Relaxed crystal structures

FeCoIr2 (Fm-3m), relaxed in r2SCAN:
{"group": "Fm-3m", "cell": {"a": 5.981}, "sites": [["Fe", "4a", 0, 0, 0], ["Co", "4b", 0.5, 0.5, 0.5], ["Ir", "8c", 0.25, 0.25, 0.25]]}

Fe4CoIr3 (Im-3m), relaxed in r2SCAN:
{"group": "Im-3m", "cell": {"a": 5.953}, "sites": [["Co", "2a", 0, 0, 0], ["Ir", "6b", 0, 0.5, 0.5], ["Fe", "8c", 0.25, 0.25, 0.25]]}

Fe3Co2Ir3 (R-3m), relaxed in r2SCAN:
{"group": "R-3m", "cell": {"a": 8.387, "c": 5.141}, "sites": [["Co", "3a", 0, 0, 0], ["Co", "3b", 0, 0, 0.5], ["Ir", "9e", 0.5, 0, 0], ["Fe", "9d", 0.5, 0, 0.5]]}

MnFe3CoIr3 (R-3m), relaxed in r2SCAN:
{"group": "R-3m", "cell": {"a": 8.445, "c": 5.178}, "sites": [["Co", "3a", 0, 0, 0], ["Mn", "3b", 0, 0, 0.5], ["Ir", "9e", 0.5, 0, 0], ["Fe", "9d", 0.5, 0, 0.5]]}

MnFe3Ir3Pd (C2/m), relaxed in r2SCAN:
{"group": "C2/m", "cell": {"a": 5.826, "b": 8.693, "c": 5.207, "beta": 123.79}, "sites": [["Mn", "2a", 0, 0, 0], ["Fe", "2b", 0, 0.5, 0], ["Fe", "4f", 0.25, 0.25, 0.5], ["Ir", "2d", 0, 0.5, 0.5], ["Ir", "4e", 0.25, 0.25, 0], ["Pd", "2c", 0, 0, 0.5]]}

Fe2Co2RhIr3 (R3m), relaxed in r2SCAN:
{"group": "R3m", "cell": {"a": 4.225, "c": 20.685}, "sites": [["Fe", "3a", 0, 0, 0], ["Rh", "3a", 0, 0, 0.1248], ["Co", "3a", 0, 0, 0.2499], ["Ir", "3a", 0, 0, 0.3751], ["Fe", "3a", 0, 0, 0.4998], ["Ir", "3a", 0, 0, 0.625], ["Co", "3a", 0, 0, 0.7499], ["Ir", "3a", 0, 0, 0.8747]]}

Fe2Co2Ir3Pd (R3m), relaxed in r2SCAN:
{"group": "R3m", "cell": {"a": 4.237, "c": 20.722}, "sites": [["Fe", "3a", 0, 0, 0], ["Pd", "3a", 0, 0, 0.1255], ["Co", "3a", 0, 0, 0.2516], ["Ir", "3a", 0, 0, 0.3758], ["Fe", "3a", 0, 0, 0.5017], ["Ir", "3a", 0, 0, 0.626], ["Co", "3a", 0, 0, 0.7501], ["Ir", "3a", 0, 0, 0.8751]]}

Fe3NiRhIr3 (R3m), relaxed in r2SCAN:
{"group": "R3m", "cell": {"a": 4.201, "c": 20.568}, "sites": [["Fe", "3a", 0, 0, 0], ["Rh", "3a", 0, 0, 0.1257], ["Ni", "3a", 0, 0, 0.2505], ["Ir", "3a", 0, 0, 0.3752], ["Fe", "3a", 0, 0, 0.5012], ["Ir", "3a", 0, 0, 0.6251], ["Fe", "3a", 0, 0, 0.7508], ["Ir", "3a", 0, 0, 0.8761]]}

Fe2CoRhIr2 (P-3m1), relaxed in r2SCAN:
{"group": "P-3m1", "cell": {"a": 4.232, "c": 5.186}, "sites": [["Co", "1a", 0, 0, 0], ["Rh", "1b", 0, 0, 0.5], ["Fe", "2d", "1/3", "2/3", 0.6719], ["Ir", "2d", "1/3", "2/3", 0.1724]]}

Fe2Co2RhIr3 (P4mm), relaxed in r2SCAN:
{"group": "P4mm", "cell": {"a": 2.765, "c": 13.392}, "sites": [["Fe", "1a", 0, 0, 0], ["Co", "1b", 0.5, 0.5, 0.1082], ["Fe", "1a", 0, 0, 0.2189], ["Co", "1b", 0.5, 0.5, 0.3236], ["Rh", "1a", 0, 0, 0.4496], ["Ir", "1b", 0.5, 0.5, 0.5913], ["Ir", "1a", 0, 0, 0.7296], ["Ir", "1b", 0.5, 0.5, 0.8739]]}

Fe2Co2RhIr3 (P-6m2), relaxed in r2SCAN:
{"group": "P-6m2", "cell": {"a": 2.672, "c": 16.782}, "sites": [["Rh", "1a", 0, 0, 0], ["Fe", "2h", "1/3", "2/3", 0.1257], ["Ir", "2g", 0, 0, 0.2525], ["Co", "2h", "1/3", "2/3", 0.3756], ["Ir", "1b", 0, 0, 0.5]]}

Fe2Co2RhIr3 (P4/mmm), relaxed in r2SCAN:
{"group": "P4/mmm", "cell": {"a": 2.994, "c": 11.918}, "sites": [["Rh", "1a", 0, 0, 0], ["Fe", "2h", 0.5, 0.5, 0.1267], ["Ir", "2g", 0, 0, 0.2492], ["Co", "2h", 0.5, 0.5, 0.3785], ["Ir", "1b", 0, 0, 0.5]]}
